Relaxed structures from a DFT study of a Si vacancy near the interface of pseudomorphic Si0.75Ge0.25 on Si(001)

They can include metastable forms and reference structures, such as a clean host or a free molecule. Learned potentials proposed many of the starting structures, and made any amorphous part.

A periodic cell (Ge60Si419, charge +1, net moment 1 μB), relaxed in HSE06:
479
Lattice="12.174 12.174 0 -12.174 12.174 0 0 0 32.9198" pbc="T T T"
Si -0.611 1.856 0.69
Ge -1.832 5.476 0.713
Si 1.829 6.684 0.706
Si -6.707 7.927 0.704
Si 5.469 7.929 0.704
Ge -3.055 9.136 0.711
Ge 9.12 9.137 0.712
Ge 0.63 10.309 0.688
Si -7.906 11.566 0.712
Si 4.27 11.568 0.714
Si -4.26 12.775 0.683
Si 7.914 12.775 0.685
Si -0.61 14.031 0.691
Si -9.138 15.206 0.708
Si 3.038 15.206 0.709
Si -5.495 16.464 0.686
Si 6.678 16.464 0.687
Ge -1.83 17.65 0.713
Si 1.83 18.858 0.707
Ge 0.63 22.482 0.688
Ge 0.012 0.027 2.084
Si -1.206 3.634 2.104
Si 2.404 4.85 2.058
Si -6.07 6.112 2.053
Si 6.107 6.112 2.051
Si -2.424 7.311 2.119
Si 1.231 8.48 2.107
Si -7.32 9.739 2.084
Si 4.856 9.742 2.086
Si -3.705 10.981 2.084
Si 8.469 10.982 2.086
Ge 0.013 12.201 2.085
Si -8.516 13.39 2.077
Si 3.66 13.391 2.079
Ge -4.863 14.62 2.08
Ge 7.309 14.62 2.081
Si -1.203 15.809 2.105
Si 2.405 17.024 2.059
Si -2.422 19.486 2.119
Si 1.231 20.652 2.107
Ge 4.247 5.5 3.435
Si -4.265 6.713 3.435
Ge 4.247 17.672 3.439
Si -4.263 18.888 3.435
Si -3.011 3.032 3.477
Si 0.601 4.277 3.459
Si -0.593 7.896 3.475
Si -9.135 9.137 3.466
Si 3.038 9.14 3.465
Si -5.507 10.355 3.458
Si 6.668 10.358 3.461
Ge -1.87 11.572 3.495
Ge 10.304 11.572 3.497
Si -10.31 12.786 3.466
Si 1.865 12.788 3.467
Si -6.706 13.972 3.458
Si 5.469 13.974 3.462
Si -3.009 15.206 3.476
Si 0.604 16.454 3.462
Si -0.592 20.069 3.477
Si 3.609 7.323 4.838
Si -4.882 8.52 4.787
Si 7.296 8.521 4.786
Si -1.201 9.712 4.826
Si -9.709 10.976 4.822
Si 2.467 10.98 4.824
Si -6.087 12.179 4.835
Si 6.088 12.182 4.841
Si 3.608 19.495 4.843
Si -1.2 21.885 4.827
Ge 1.206 2.435 4.869
Ge -3.644 4.882 4.854
Si 0.002 6.08 4.855
Si -2.453 13.422 4.894
Si 9.718 13.422 4.896
Ge 1.21 14.612 4.871
Ge -7.306 15.802 4.874
Ge 4.868 15.802 4.881
Ge -3.638 17.058 4.852
Si 0.007 18.256 4.86
Si 1.819 6.687 6.221
Ge -6.695 7.882 6.207
Ge 5.479 7.89 6.201
Ge -3.041 9.08 6.199
Ge 0.617 10.375 6.222
Si -7.914 11.618 6.196
Si 4.259 11.626 6.202
Si -4.288 12.818 6.219
Si 7.885 12.822 6.226
Si 1.823 18.861 6.234
Ge -3.039 21.258 6.202
Ge 0.619 22.545 6.224
Si -0.644 1.827 6.276
Si 3.027 3.053 6.282
Si -1.793 5.467 6.252
Si -0.641 14.003 6.273
Si 3.028 15.227 6.291
Si -5.466 16.431 6.26
Si 6.707 16.429 6.269
Si -1.789 17.643 6.255
Si -0.006 0.027 7.648
Si -1.222 3.654 7.64
Si 2.425 4.882 7.618
Si -2.457 7.25 7.619
Si 1.205 8.503 7.579
Ge -7.296 9.789 7.598
Ge 4.883 9.794 7.596
Ge -3.632 10.98 7.61
Ge 8.542 10.982 7.615
Si -0.003 12.209 7.649
Si -8.522 13.4 7.614
Si 3.653 13.405 7.628
Si -4.869 14.617 7.614
Si 7.301 14.618 7.628
Si -1.213 15.828 7.641
Si 2.427 17.055 7.632
Si -6.092 18.232 7.62
Si 6.08 18.227 7.634
Si -2.449 19.428 7.621
Si 1.207 20.68 7.592
Si 0.608 4.275 8.995
Si 4.259 5.454 8.977
Si -4.268 6.645 8.983
Ge -0.625 7.923 8.999
Ge 3.002 9.156 8.992
Si -5.46 10.349 8.995
Si 6.711 10.365 9.002
Si -1.802 11.578 9.029
Si 10.375 11.575 9.037
Si -10.344 12.809 8.988
Si 1.828 12.812 8.999
Si -6.699 14.033 8.966
Si 5.474 14.035 8.988
Si -3.049 15.208 8.992
Si 9.125 15.207 9.004
Si 0.611 16.443 9.01
Si 4.261 17.619 8.998
Si -4.27 18.831 8.971
Ge -0.62 20.096 9.015
Ge 3.01 21.325 9.013
Si 1.242 2.458 10.347
Si -3.684 17.024 10.342
Si -3.684 4.843 10.369
Si 0.021 6.083 10.38
Ge 3.658 7.279 10.396
Ge -4.859 8.504 10.383
Ge 7.32 8.512 10.375
Si -1.222 9.767 10.416
Si -9.81 11 10.385
Si 2.374 10.991 10.377
Ge -6.055 12.206 10.361
Ge 6.118 12.207 10.383
Si -2.442 13.397 10.37
Si 9.731 13.389 10.376
Si 1.247 14.633 10.372
Si -7.31 15.823 10.362
Si 4.864 15.822 10.395
Si 0.022 18.252 10.393
Ge 3.654 19.443 10.418
Si -1.224 21.939 10.433
Si 3.035 3.078 11.729
Ge -1.844 5.51 11.75
Si -5.494 16.449 11.725
Ge -1.863 17.686 11.742
Ge -0.581 1.802 11.752
Si 1.807 6.691 11.775
Si -6.675 7.869 11.8
Si 5.492 7.887 11.782
Si -3.036 9.161 11.784
Si 9.13 9.158 11.8
Si 0.607 10.345 11.774
Ge -7.929 11.568 11.759
Ge 4.219 11.583 11.766
Si -4.23 12.786 11.78
Si 7.954 12.806 11.797
Ge -0.593 13.975 11.763
Si 3.04 15.232 11.772
Si 6.689 16.432 11.765
Si 1.803 18.846 11.804
Si 0.608 22.523 11.793
Si 2.446 4.879 13.126
Si 1.242 8.526 13.126
Si -8.613 13.439 13.128
Si 7.332 14.631 13.138
Si -4.834 14.664 13.101
Si -6.084 18.242 13.138
Si 1.228 20.693 13.137
Ge -1.195 3.659 13.197
Si -2.476 7.341 13.151
Ge -7.306 9.706 13.198
Ge 4.884 9.716 13.187
Si -3.643 10.975 13.162
Si 8.533 10.978 13.166
Si 0.01 12.133 13.171
Si 3.612 13.417 13.156
Ge -1.24 15.84 13.194
Si 2.435 17.038 13.163
Si 6.09 18.236 13.171
Si -2.498 19.498 13.163
Si 0.016 24.324 13.182
Ge -6.66 13.862 14.399
Si -3.067 3.084 14.548
Si 0.69 4.264 14.535
Si 4.264 5.473 14.469
Si -4.273 6.713 14.533
Ge -0.615 7.947 14.517
Si 3.03 9.086 14.549
Si -5.449 10.367 14.543
Si -1.819 11.553 14.528
Si 10.361 11.564 14.53
Si 1.832 12.737 14.524
Si -10.335 12.759 14.548
Ge 5.483 14.005 14.533
Si 0.631 16.425 14.536
Si 4.254 17.648 14.536
Si -4.306 18.853 14.544
Ge -0.638 20.112 14.522
Si 6.737 10.358 14.559
Si -3.11 15.248 14.566
Si 3.006 21.271 14.566
Ge 1.474 2.501 15.947
Si -3.657 4.899 15.916
Ge 0.035 6.075 15.935
Si 3.674 7.256 15.901
Si -4.876 8.531 15.919
Si 7.304 8.516 15.909
Si -1.227 9.769 15.932
Si -9.74 10.938 15.912
Si 2.448 10.93 15.905
Si 6.118 12.161 15.93
Ge -2.467 13.388 15.918
Ge 9.803 13.429 15.921
Ge 1.226 14.582 15.925
Si 4.872 15.854 15.929
Si -3.908 16.982 15.934
Ge -0.074 18.213 15.942
Si 3.622 19.452 15.917
Si -1.233 21.946 15.932
Si -6.098 12.155 15.977
Si -0.478 1.874 17.31
Si -1.836 5.467 17.296
Si 1.885 6.695 17.311
Si -6.714 7.909 17.27
Si 5.477 7.902 17.268
Si -3.047 9.126 17.285
Si 9.122 9.124 17.279
Si 0.617 10.355 17.279
Si -7.935 11.55 17.3
Si 4.273 11.555 17.272
Si -4.29 12.768 17.333
Si 7.932 12.785 17.304
Si -0.625 13.997 17.321
Si 3.075 15.222 17.304
Si -8.678 15.338 17.294
Si -5.864 16.292 17.283
Si 6.701 16.449 17.281
Si -1.996 17.588 17.29
Si 1.807 18.853 17.309
Si 0.606 22.531 17.281
Si 2.523 4.869 18.648
Si -6.089 6.093 18.644
Si 6.031 6.057 18.634
Si -2.431 7.301 18.646
Si 1.234 8.528 18.644
Si 4.87 9.73 18.638
Si 8.525 10.949 18.649
Si 3.667 13.381 18.643
Si 7.313 14.617 18.643
Si -2.464 19.462 18.637
Si 1.209 20.697 18.643
Si -1.192 3.658 18.657
Si -7.309 9.724 18.651
Si -3.662 10.935 18.666
Si -12.147 12.185 18.65
Si 0 12.166 18.656
Si -8.458 13.412 18.654
Si -4.936 14.599 18.662
Si -1.26 15.82 18.658
Si 2.43 17.036 18.662
Si -3.029 3.036 20.005
Si 0.655 4.252 19.987
Si -4.259 6.694 20.006
Si -0.597 7.91 19.998
Si 3.048 9.14 20.013
Si -5.486 10.329 20.023
Si 6.694 10.34 20.003
Si -1.829 11.554 20.012
Si 10.358 11.567 19.999
Si -10.323 12.805 19.996
Si 1.831 12.786 20.004
Si 5.489 13.997 20.006
Si -3.081 15.213 20.008
Si 0.588 16.436 20.003
Si 4.261 17.653 20.011
Si -4.286 18.841 19.987
Si -0.622 20.073 19.992
Si 3.036 21.3 20.009
Si 4.264 5.506 20.07
Si -6.684 13.958 20.079
Si 1.23 2.438 21.37
Si -3.644 4.865 21.36
Si 0.029 6.084 21.351
Si 3.646 7.332 21.403
Si -4.869 8.508 21.378
Si 7.289 8.505 21.354
Si -1.214 9.729 21.369
Si -9.725 10.965 21.358
Si 2.437 10.964 21.371
Si -6.077 12.136 21.414
Si 6.091 12.169 21.365
Si -2.454 13.381 21.364
Si 9.744 13.385 21.366
Si 1.208 14.61 21.361
Si -7.301 15.822 21.391
Si 4.872 15.823 21.365
Si -3.667 17.038 21.371
Si -0.006 18.26 21.366
Si 3.65 19.476 21.371
Si -1.218 21.906 21.353
Si -0.604 1.824 22.723
Si 3.045 3.044 22.743
Si -1.809 5.471 22.711
Si 1.823 6.702 22.744
Si -6.698 7.905 22.734
Si 5.482 7.921 22.745
Si -3.039 9.122 22.732
Si 0.609 10.349 22.728
Si -7.917 11.551 22.749
Si 4.264 11.569 22.729
Si 7.917 12.775 22.725
Si -0.62 13.999 22.719
Si 3.039 15.22 22.72
Si -5.478 16.43 22.747
Si 6.702 16.429 22.723
Si -1.832 17.649 22.724
Si 1.822 18.869 22.726
Si -3.049 21.294 22.711
Si 0.611 22.524 22.712
Si -4.252 12.765 22.753
Si -1.213 3.65 24.083
Si 2.434 4.872 24.097
Si 6.087 6.088 24.098
Si -2.424 7.293 24.082
Si 1.213 8.528 24.098
Si -7.306 9.726 24.101
Si 4.872 9.748 24.096
Si -3.643 10.942 24.105
Si 8.521 10.946 24.081
Si -0.006 12.175 24.085
Si -8.523 13.387 24.097
Si 3.649 13.396 24.084
Si -4.867 14.6 24.099
Si 7.307 14.603 24.084
Si -1.222 15.824 24.085
Si 2.432 17.043 24.084
Si 6.09 18.252 24.087
Si -2.438 19.476 24.082
Si 1.218 20.699 24.081
Si 0.001 24.344 24.081
Si -3.041 3.039 25.443
Si -4.254 6.687 25.443
Si 10.348 11.56 25.442
Si 1.823 12.786 25.443
Si 5.478 13.999 25.443
Si 0.606 16.435 25.444
Si 4.26 17.647 25.445
Si -0.61 20.088 25.441
Si 0.607 4.261 25.452
Si 4.26 5.478 25.455
Si -0.611 7.912 25.455
Si 3.044 9.134 25.45
Si -5.477 10.34 25.455
Si 6.699 10.349 25.452
Si -1.821 11.562 25.459
Si -10.352 12.78 25.45
Si -6.696 13.995 25.455
Si -3.041 15.213 25.454
Si -4.258 18.869 25.452
Si 3.039 21.299 25.452
Si 1.216 2.434 26.811
Si -3.653 4.861 26.807
Si -0.002 6.086 26.813
Si 3.651 7.307 26.808
Si -4.864 8.512 26.807
Si 7.307 8.521 26.809
Si -1.215 9.737 26.817
Si -9.74 10.955 26.808
Si 2.434 10.962 26.806
Si -6.088 12.168 26.812
Si 6.086 12.176 26.808
Si -2.433 13.39 26.817
Si 9.74 13.388 26.806
Si 1.216 14.611 26.807
Si -7.305 15.823 26.81
Si 4.869 15.823 26.805
Si -3.653 17.04 26.811
Si -0.002 18.262 26.804
Si 3.65 19.472 26.805
Si -1.217 21.912 26.806
Si -0.609 1.827 28.17
Si 3.044 3.043 28.169
Si -1.83 5.472 28.169
Si 1.827 6.698 28.169
Si -6.695 7.905 28.16
Si 5.479 7.91 28.164
Si -3.044 9.13 28.173
Si 9.131 9.133 28.169
Si 0.613 10.348 28.17
Si -7.916 11.564 28.171
Si 4.259 11.568 28.168
Si -4.264 12.781 28.171
Si 7.911 12.784 28.167
Si -0.606 14.003 28.173
Si 3.045 15.218 28.166
Si -5.481 16.431 28.171
Si 6.693 16.43 28.167
Si -1.827 17.649 28.168
Si 1.825 18.869 28.166
Si 0.609 22.521 28.166
Si -1.219 3.651 29.536
Si 2.437 4.872 29.527
Si 6.079 6.084 29.527
Si -2.441 7.299 29.525
Si 1.223 8.524 29.53
Si -7.301 9.731 29.519
Si 4.872 9.736 29.52
Si -3.654 10.958 29.533
Si 8.521 10.961 29.529
Si -12.17 12.174 29.526
Si 0.006 12.175 29.528
Si -8.522 13.393 29.532
Si 3.652 13.395 29.531
Si -4.876 14.605 29.533
Si 7.299 14.605 29.531
Si -1.217 15.828 29.536
Si 2.436 17.045 29.525
Si 6.079 18.255 29.525
Si -2.44 19.475 29.523
Si 1.221 20.696 29.526
Si 0.615 4.264 30.889
Si 4.256 5.48 30.897
Si -4.273 6.696 30.881
Si -0.61 7.908 30.876
Si -9.12 9.123 30.885
Si 3.056 9.126 30.888
Si -5.485 10.349 30.887
Si 6.691 10.351 30.885
Si -1.822 11.574 30.884
Si 10.351 11.574 30.883
Si -10.347 12.783 30.891
Si 1.829 12.784 30.893
Si -6.701 14.001 30.901
Si 5.474 14.002 30.899
Si -3.049 15.214 30.89
Si 9.123 15.213 30.891
Si 0.616 16.438 30.89
Si 4.255 17.653 30.895
Si -4.272 18.871 30.881
Si -0.61 20.081 30.875
Si -3.681 4.867 32.235
Si 0.019 6.098 32.243
Si -4.901 8.514 32.239
Si 7.274 8.517 32.239
Si -1.221 9.735 32.217
Si -9.699 10.96 32.236
Si 2.476 10.961 32.238
Si -3.68 17.041 32.235
Si 0.02 18.272 32.243
Si -1.221 21.909 32.217
Si 1.219 2.437 32.252
Si 3.65 7.304 32.265
Si -6.089 12.171 32.256
Si 6.086 12.172 32.256
Si -2.431 13.394 32.257
Si 9.742 13.393 32.257
Si 1.22 14.612 32.253
Si -7.318 15.828 32.262
Si 4.856 15.828 32.261
Si 3.649 19.477 32.263

A periodic cell (Ge60Si419), relaxed in HSE06:
479
Lattice="12.174 12.174 0 -12.174 12.174 0 0 0 32.9198" pbc="T T T"
Si -0.611 1.857 0.689
Ge -1.832 5.476 0.714
Si 1.83 6.684 0.707
Si -6.707 7.926 0.704
Si 5.469 7.928 0.705
Ge -3.055 9.135 0.711
Ge 9.12 9.136 0.712
Ge 0.631 10.308 0.688
Si -7.905 11.565 0.714
Si 4.271 11.567 0.713
Si -4.26 12.773 0.684
Si 7.914 12.775 0.684
Si -0.609 14.028 0.691
Si -9.137 15.205 0.709
Si 3.038 15.205 0.71
Si -5.495 16.462 0.686
Si 6.678 16.463 0.688
Ge -1.83 17.647 0.712
Si 1.83 18.856 0.706
Ge 0.63 22.481 0.688
Ge 0.012 0.027 2.083
Si -1.207 3.633 2.105
Si 2.404 4.849 2.058
Si -6.071 6.111 2.053
Si 6.107 6.111 2.052
Si -2.425 7.311 2.12
Si 1.231 8.479 2.107
Si -7.319 9.737 2.086
Si 4.857 9.741 2.086
Si -3.704 10.979 2.086
Si 8.469 10.981 2.085
Ge 0.015 12.199 2.087
Si -8.515 13.389 2.078
Si 3.662 13.389 2.08
Ge -4.863 14.619 2.081
Ge 7.308 14.619 2.082
Si -1.202 15.806 2.105
Si 2.407 17.023 2.059
Si -2.422 19.483 2.117
Si 1.232 20.65 2.106
Ge 4.248 5.498 3.436
Si -4.267 6.712 3.436
Ge 4.247 17.67 3.441
Si -4.262 18.887 3.434
Si -3.013 3.03 3.479
Si 0.6 4.275 3.459
Si -0.593 7.895 3.475
Si -9.134 9.133 3.466
Si 3.039 9.139 3.465
Si -5.505 10.351 3.46
Si 6.668 10.357 3.461
Ge -1.868 11.568 3.496
Ge 10.304 11.572 3.494
Si -10.31 12.784 3.465
Si 1.868 12.784 3.468
Si -6.705 13.969 3.459
Si 5.469 13.972 3.465
Si -3.007 15.204 3.477
Si 0.605 16.45 3.461
Si -0.591 20.065 3.474
Si 3.608 7.322 4.838
Si -4.88 8.516 4.792
Si 7.296 8.52 4.785
Si -1.2 9.709 4.828
Si -9.708 10.972 4.821
Si 2.468 10.976 4.828
Si -6.085 12.175 4.836
Si 6.087 12.179 4.844
Si 3.61 19.492 4.845
Si -1.2 21.883 4.82
Ge 1.204 2.433 4.868
Ge -3.648 4.881 4.854
Si 0 6.078 4.854
Si -2.451 13.419 4.894
Si 9.715 13.419 4.897
Ge 1.215 14.608 4.871
Ge -7.305 15.8 4.875
Ge 4.868 15.8 4.884
Ge -3.636 17.056 4.852
Si 0.01 18.253 4.858
Si -1.797 5.467 6.25
Si 1.818 6.686 6.22
Ge -6.694 7.879 6.211
Ge 5.479 7.888 6.2
Ge -3.037 9.077 6.205
Ge 0.617 10.372 6.226
Si -7.913 11.614 6.195
Si 4.26 11.622 6.207
Si -4.284 12.812 6.219
Si 7.884 12.817 6.232
Si 1.824 18.857 6.234
Ge -3.036 21.26 6.197
Ge 0.618 22.537 6.219
Si -0.647 1.823 6.274
Si 3.026 3.049 6.281
Si -0.634 13.998 6.271
Si 3.03 15.225 6.296
Si -5.463 16.427 6.258
Si 6.706 16.426 6.274
Si -1.784 17.642 6.253
Si -0.011 0.017 7.64
Si -1.23 3.652 7.633
Si 2.423 4.88 7.614
Si -2.452 7.245 7.626
Si 1.202 8.499 7.583
Ge -7.295 9.786 7.6
Ge 4.884 9.79 7.601
Ge -3.629 10.976 7.615
Ge 8.539 10.975 7.62
Si -8.522 13.395 7.61
Si 3.653 13.401 7.634
Si -4.866 14.613 7.611
Si 7.299 14.613 7.633
Si -1.204 15.824 7.634
Si 2.432 17.054 7.637
Si -6.091 18.229 7.615
Si 6.082 18.224 7.639
Si -2.442 19.433 7.613
Si 1.209 20.675 7.591
Si -0.002 12.205 7.653
Si 0.598 4.273 8.982
Si 4.261 5.445 8.97
Si -4.266 6.644 8.99
Ge -0.621 7.916 9.014
Ge 3.001 9.15 8.995
Si -5.46 10.35 8.997
Si 6.711 10.352 9.011
Si -1.799 11.577 9.038
Si 10.374 11.57 9.039
Si -10.35 12.794 8.973
Si 1.828 12.808 9.006
Si -6.698 14.028 8.961
Si 5.473 14.028 8.998
Si -3.035 15.198 8.979
Si 9.123 15.204 9.007
Si 0.615 16.441 9.012
Si 4.263 17.62 9.007
Si -4.262 18.833 8.956
Ge -0.617 20.096 9.017
Ge 3.005 21.325 9.012
Si 1.222 2.447 10.313
Si -3.66 17.026 10.309
Si -3.681 4.841 10.374
Si 0.03 6.07 10.39
Ge 3.66 7.269 10.39
Ge -4.858 8.506 10.386
Ge 7.32 8.494 10.384
Si -1.222 9.764 10.428
Si -9.803 10.999 10.383
Si 2.373 10.984 10.383
Ge -6.058 12.201 10.359
Ge 6.116 12.195 10.392
Si -2.45 13.393 10.376
Si 9.729 13.385 10.377
Si 1.244 14.63 10.379
Si -7.309 15.818 10.354
Si 4.865 15.819 10.403
Si 0.028 18.252 10.396
Ge 3.659 19.45 10.424
Si -1.222 21.937 10.44
Ge -0.582 1.799 11.748
Si 3.009 3.044 11.684
Si -5.454 16.442 11.678
Ge -1.859 17.68 11.739
Ge -1.841 5.509 11.759
Si 1.827 6.666 11.784
Si -6.674 7.889 11.812
Si 5.49 7.856 11.789
Si 9.132 9.149 11.806
Si -3.045 9.174 11.796
Si 0.613 10.331 11.786
Ge -7.943 11.596 11.758
Ge 4.218 11.563 11.777
Si -4.245 12.812 11.784
Si 7.953 12.801 11.801
Ge -0.599 13.97 11.77
Si 3.039 15.224 11.779
Si 6.691 16.436 11.772
Si 1.807 18.849 11.807
Si 0.612 22.529 11.795
Si 2.477 4.832 13.107
Si 1.257 8.5 13.132
Si -8.568 13.461 13.11
Si 7.336 14.632 13.142
Si -4.886 14.664 13.089
Si -6.078 18.191 13.117
Si 1.231 20.698 13.141
Ge -1.182 3.657 13.202
Si -2.478 7.349 13.153
Ge -7.302 9.739 13.195
Ge 4.888 9.685 13.193
Si -3.663 10.996 13.162
Si 8.537 10.973 13.17
Si 0.008 12.123 13.176
Si -12.143 12.16 13.189
Si 3.613 13.403 13.161
Ge -1.257 15.835 13.204
Si 2.432 17.036 13.166
Si 6.09 18.248 13.172
Si -2.502 19.484 13.168
Si -3.065 3.098 14.549
Si 0.716 4.253 14.534
Si 4.391 5.098 14.455
Si -4.287 6.76 14.538
Ge -0.61 7.941 14.521
Si -1.833 11.561 14.528
Si 10.368 11.57 14.528
Si 1.845 12.688 14.528
Si -10.304 12.792 14.532
Ge 5.485 14.001 14.535
Ge -6.845 14.432 14.474
Si 0.628 16.408 14.535
Si 4.253 17.655 14.536
Si -4.316 18.827 14.542
Ge -0.637 20.105 14.522
Si 3.072 8.955 14.564
Si 6.739 10.344 14.562
Si -5.497 10.51 14.563
Si -3.153 15.252 14.551
Si 3.01 21.292 14.564
Si -3.663 4.927 15.909
Ge 0.048 6.063 15.932
Si 3.746 7.038 15.873
Si 7.303 8.495 15.908
Si -4.904 8.614 15.899
Si -1.23 9.773 15.926
Si 2.473 10.851 15.896
Si -9.734 10.968 15.906
Si 6.122 12.153 15.929
Si -6.179 12.409 15.893
Ge -2.487 13.403 15.914
Ge 9.814 13.44 15.923
Ge 1.23 14.553 15.921
Si 4.872 15.856 15.925
Ge -0.083 18.2 15.944
Si 3.619 19.466 15.912
Si -1.23 21.946 15.93
Ge 1.527 2.517 15.97
Si -3.955 16.962 15.956
Si -0.454 1.887 17.308
Si -1.834 5.473 17.291
Si 1.912 6.659 17.306
Si -6.716 7.936 17.26
Si 5.478 7.855 17.262
Si -3.061 9.146 17.275
Si 0.622 10.342 17.272
Si 4.275 11.536 17.267
Si -7.919 11.617 17.27
Si -4.342 12.809 17.306
Si 7.938 12.787 17.3
Si -0.634 13.995 17.312
Si 3.073 15.217 17.298
Si 6.701 16.459 17.276
Si -2.019 17.579 17.288
Si 1.803 18.856 17.303
Si -3.052 21.293 17.275
Si 0.612 22.542 17.273
Si -8.632 15.379 17.378
Si -5.925 16.292 17.359
Si -6.09 6.111 18.631
Si -2.436 7.314 18.633
Si 1.248 8.511 18.626
Si 4.867 9.702 18.621
Si -7.308 9.768 18.622
Si 8.524 10.946 18.645
Si -3.685 10.966 18.637
Si -12.147 12.191 18.65
Si 0 12.163 18.644
Si 3.665 13.372 18.633
Si 7.311 14.621 18.636
Si -2.463 19.46 18.639
Si 1.211 20.706 18.636
Si -1.193 3.662 18.656
Si 2.507 4.868 18.701
Si 6.045 6.062 18.685
Si -8.469 13.421 18.686
Si -4.931 14.611 18.693
Si -1.261 15.819 18.657
Si 2.43 17.037 18.654
Si -3.031 3.039 20
Si 0.636 4.257 20.013
Si -4.259 6.7 19.998
Si -0.594 7.909 19.983
Si -9.132 9.148 19.99
Si 3.048 9.136 20.01
Si -5.489 10.341 20.012
Si 6.69 10.329 19.991
Si -1.841 11.563 19.991
Si 10.357 11.569 19.994
Si -10.332 12.809 20.012
Si 1.828 12.786 19.997
Si 5.486 13.995 19.996
Si -3.074 15.219 20.023
Si 0.587 16.44 19.997
Si 4.263 17.661 20
Si -4.273 18.852 20.013
Si -0.619 20.078 19.987
Si 4.259 5.522 20.102
Si -6.683 13.959 20.1
Si -1.218 9.735 21.348
Si 1.219 2.439 21.385
Si -3.647 4.869 21.354
Si 0.015 6.093 21.36
Si 3.642 7.344 21.423
Si -4.87 8.517 21.367
Si 7.294 8.514 21.366
Si -9.729 10.968 21.362
Si 2.435 10.964 21.363
Si -6.075 12.136 21.424
Si 6.088 12.164 21.353
Si -2.449 13.382 21.366
Si 9.74 13.386 21.363
Si 1.208 14.612 21.354
Si -7.302 15.826 21.406
Si 4.871 15.827 21.354
Si -3.658 17.043 21.386
Si -0.003 18.265 21.362
Si 3.653 19.491 21.354
Si -1.218 21.909 21.352
Si -0.613 1.824 22.73
Si -1.819 5.477 22.715
Si -6.698 7.911 22.725
Si -3.038 9.126 22.721
Si 9.129 9.129 22.718
Si 0.603 10.352 22.718
Si 4.262 11.571 22.723
Si 7.912 12.774 22.718
Si -0.616 14.001 22.719
Si 3.039 15.224 22.713
Si 6.699 16.431 22.716
Si -1.824 17.655 22.731
Si 1.827 18.877 22.717
Si 0.609 22.524 22.714
Si 3.04 3.047 22.751
Si 1.813 6.71 22.751
Si 5.483 7.93 22.755
Si -7.919 11.552 22.753
Si -4.248 12.767 22.755
Si -5.475 16.434 22.755
Si -1.219 3.654 24.085
Si 2.429 4.877 24.101
Si 6.087 6.092 24.103
Si -2.431 7.3 24.081
Si 1.204 8.536 24.098
Si -7.306 9.726 24.1
Si 4.871 9.756 24.1
Si -3.639 10.942 24.102
Si 8.522 10.953 24.084
Si -0.004 12.176 24.082
Si 12.172 12.17 24.085
Si -8.524 13.388 24.101
Si 3.649 13.399 24.077
Si -4.864 14.601 24.102
Si 7.304 14.604 24.077
Si -1.217 15.825 24.086
Si 2.434 17.048 24.077
Si 6.087 18.256 24.08
Si -2.435 19.482 24.086
Si 1.217 20.7 24.081
Si -4.259 6.691 25.441
Si 3.04 9.139 25.449
Si 10.347 11.564 25.447
Si 1.824 12.788 25.44
Si 5.477 14.001 25.439
Si 9.127 15.215 25.442
Si 0.611 16.438 25.442
Si 4.26 17.65 25.44
Si -0.608 20.091 25.445
Si 0.602 4.263 25.454
Si 4.258 5.482 25.456
Si -0.617 7.917 25.455
Si -5.476 10.341 25.452
Si 6.699 10.355 25.455
Si -1.819 11.563 25.458
Si -10.353 12.781 25.452
Si -6.695 13.996 25.455
Si -3.038 15.215 25.455
Si -4.256 18.872 25.454
Si 3.039 21.3 25.452
Si 1.214 2.436 26.811
Si -3.656 4.865 26.804
Si -0.005 6.089 26.813
Si 3.649 7.311 26.807
Si -4.866 8.514 26.808
Si 7.307 8.525 26.81
Si -1.217 9.739 26.819
Si -9.74 10.956 26.809
Si 2.434 10.965 26.807
Si -6.087 12.168 26.811
Si 6.086 12.181 26.808
Si -2.432 13.391 26.816
Si 9.739 13.392 26.808
Si 1.218 14.613 26.804
Si -7.305 15.825 26.81
Si 4.869 15.825 26.801
Si -3.652 17.041 26.812
Si -0.001 18.262 26.805
Si 3.649 19.473 26.804
Si -1.217 21.914 26.808
Si -0.61 1.829 28.172
Si 3.044 3.045 28.169
Si -1.833 5.474 28.168
Si 1.825 6.7 28.168
Si -6.697 7.907 28.161
Si 5.478 7.913 28.163
Si -3.046 9.132 28.173
Si 9.131 9.134 28.171
Si 0.613 10.35 28.171
Si -7.916 11.564 28.171
Si 4.259 11.57 28.169
Si -4.264 12.781 28.171
Si 7.91 12.786 28.168
Si -0.604 14.004 28.172
Si 3.046 15.219 28.165
Si -5.481 16.432 28.171
Si 6.691 16.432 28.166
Si -1.826 17.649 28.169
Si 1.826 18.869 28.166
Si 0.609 22.522 28.168
Si 0.004 0.002 29.527
Si -1.22 3.654 29.536
Si 2.436 4.874 29.526
Si 6.078 6.085 29.526
Si -2.442 7.3 29.526
Si 1.222 8.526 29.53
Si -7.302 9.732 29.52
Si 4.872 9.738 29.52
Si -3.655 10.959 29.533
Si 8.521 10.962 29.53
Si 0.006 12.177 29.528
Si -8.522 13.394 29.532
Si 3.653 13.397 29.531
Si -4.876 14.605 29.532
Si 7.298 14.608 29.531
Si -1.216 15.827 29.536
Si 2.436 17.045 29.525
Si 6.077 18.256 29.525
Si -2.44 19.475 29.524
Si 1.221 20.697 29.526
Si 0.615 4.266 30.889
Si 4.256 5.481 30.897
Si -4.274 6.696 30.881
Si -0.611 7.908 30.876
Si -9.121 9.124 30.886
Si 3.056 9.126 30.888
Si -5.486 10.349 30.887
Si 6.691 10.351 30.885
Si -1.822 11.574 30.884
Si 10.351 11.575 30.884
Si -10.347 12.783 30.892
Si 1.83 12.784 30.893
Si -6.701 14.001 30.9
Si 5.474 14.003 30.899
Si -3.049 15.213 30.89
Si 9.123 15.215 30.891
Si 0.617 16.437 30.89
Si 4.255 17.653 30.895
Si -4.272 18.871 30.881
Si -0.61 20.081 30.875
Si -3.682 4.867 32.236
Si 0.019 6.098 32.243
Si -4.902 8.514 32.239
Si 7.274 8.516 32.238
Si -1.221 9.735 32.217
Si -9.699 10.96 32.236
Si 2.476 10.961 32.238
Si -3.68 17.04 32.234
Si 0.02 18.271 32.242
Si -1.221 21.909 32.217
Si 1.219 2.439 32.251
Si 3.65 7.305 32.265
Si -6.089 12.171 32.257
Si 6.086 12.172 32.255
Si -2.431 13.392 32.258
Si 9.742 13.394 32.257
Si 1.221 14.611 32.253
Si -7.318 15.828 32.262
Si 4.855 15.828 32.262
Si 3.648 19.477 32.263
